Relaxed point defects in In4Lu15NbN20 (R3m)

Each is one defect in a periodic cell, named by the atoms that it adds and removes. Nearby atoms may have rearranged, and its site needn't be the most stable one. Unless it was free, the lattice is the bulk crystal's, which may come from another functional.

One interstitial H atom (HIn4Lu15N20Nb), relaxed in r2SCAN with the lattice free:
41
Lattice="3.344 5.7919 0 0 -11.5838 0 0 27.0289 -13.4892" pbc="T T T"
In 0.004 15.445 -13.481
N 0.004 23.167 -12.162
N 0.004 17.393 -12.143
N 1.661 20.263 -12.143
N 1.691 26.054 -12.143
Lu 0.004 13.51 -10.822
Lu 1.68 16.412 -10.822
Lu 0.004 19.306 -10.826
Lu 1.673 22.204 -10.822
N 0.004 15.445 -9.603
N 0.004 9.696 -9.416
N 1.639 12.527 -9.416
N 1.714 18.319 -9.416
Lu 0.004 5.769 -8.109
Lu 1.696 8.699 -8.109
Lu 1.657 14.491 -8.109
Nb 0.004 11.583 -7.973
H 0.004 3.861 -7.381
N 0.004 7.722 -6.763
N 1.481 10.731 -6.795
N 0.004 13.288 -6.795
N 1.872 16.523 -6.795
Lu 0.004 3.861 -5.401
Lu 1.675 6.758 -5.387
Lu 0.004 9.651 -5.387
Lu 1.678 12.55 -5.387
N 1.661 2.904 -4.052
N 0.004 5.774 -4.052
N 1.691 8.696 -4.052
N 0.004 0 -4.009
Lu 0.004 -3.862 -2.652
Lu 1.674 -0.965 -2.661
Lu 0.004 1.928 -2.661
Lu 1.678 4.827 -2.661
N 0.004 -7.723 -1.346
N 1.674 -4.826 -1.346
N 0.004 -1.933 -1.346
N 1.678 0.966 -1.346
In 0.004 -5.794 0
In 1.678 -2.895 0
In 1.675 2.896 0
